Relaxed structures: In0.3125Ga0.6875As0.9375P0.0625/InP on InP(001)

Each layer is strained to the substrate's lattice, and an alloy is one quasirandom cell.

A superlattice of the two layers (As22Ga15In33P26), relaxed in r2SCAN:
96
Lattice="8.3226 0 0 0 8.3226 0 0 0 34.6564" pbc="T T T"
In 4.189 0.017 0.736
In 4.184 4.146 0.744
In 8.288 0 0.765
Ga 8.289 4.153 0.77
As 1.991 4.083 2.171
As 2.089 0.08 2.253
As 6.317 4.173 2.283
As 6.227 8.307 2.367
Ga 2.065 2.099 3.608
Ga 6.25 2.095 3.653
In 2.11 6.222 3.681
Ga 6.211 6.224 3.715
As 0.02 2.082 4.999
As 4.137 2.097 4.98
P 4.25 6.231 5.095
As 8.236 6.242 5.113
Ga 0.002 0.032 6.393
Ga 0.003 4.13 6.389
Ga 4.163 4.177 6.354
Ga 4.162 8.311 6.358
As 6.248 0.095 7.711
As 6.237 4.067 7.686
As 2.087 4.168 7.739
As 2.073 8.312 7.764
Ga 2.073 2.095 9.117
Ga 6.25 2.097 9.116
Ga 2.062 6.221 9.142
In 6.262 6.227 9.152
As 4.172 2.082 10.426
As 8.31 2.165 10.51
As 4.059 6.244 10.548
As 0.101 6.144 10.632
In 0.001 0.027 12.048
In 4.163 0.044 12.045
Ga 0.005 4.121 12.04
In 4.164 4.121 12.041
As 1.99 4.048 13.49
As 6.334 4.165 13.529
As 2.085 0.105 13.59
As 6.241 8.312 13.625
Ga 6.265 2.099 14.923
Ga 2.063 2.102 14.968
In 2.111 6.213 14.969
Ga 6.225 6.219 14.967
As 4.176 2.109 16.268
As 8.314 2.086 16.315
P 4.274 6.218 16.335
As 8.227 6.237 16.381
In 4.194 8.302 17.814
In 8.304 0.016 17.908
In 8.303 4.146 17.918
In 4.195 4.185 17.864
P 2.102 4.17 19.323
P 2.11 8.316 19.303
P 6.223 0.011 19.359
P 6.233 4.153 19.381
In 2.099 2.077 20.782
In 6.229 2.077 20.838
In 2.088 6.248 20.798
In 6.24 6.249 20.82
P 0.017 2.08 22.26
P 4.149 2.081 22.289
P 0.008 6.246 22.27
P 4.157 6.244 22.28
In 0.005 0.004 23.736
In 0.005 4.16 23.736
In 4.157 4.165 23.746
In 4.157 8.322 23.745
P 2.08 0.002 25.207
P 6.244 0.003 25.2
P 2.081 4.162 25.213
P 6.242 4.161 25.206
In 2.084 2.078 26.675
In 6.237 2.078 26.674
In 2.083 6.247 26.671
In 6.237 6.248 26.67
P -0.001 2.077 28.131
P 0 6.248 28.125
P 4.158 6.257 28.146
P 4.159 2.068 28.152
In 0.003 4.166 29.579
In 4.153 4.164 29.594
In 0.002 8.32 29.597
In 4.153 8.321 29.648
P 6.246 4.171 31.032
P 2.05 0 31.108
P 2.07 4.162 31.056
P 6.265 8.314 31.085
In 6.269 2.105 32.501
In 6.264 6.217 32.537
In 2.043 2.105 32.552
In 2.049 6.218 32.552
P 4.18 2.084 33.928
P 4.163 6.24 33.964
P 8.289 2.184 34.056
P 8.31 6.133 34.07
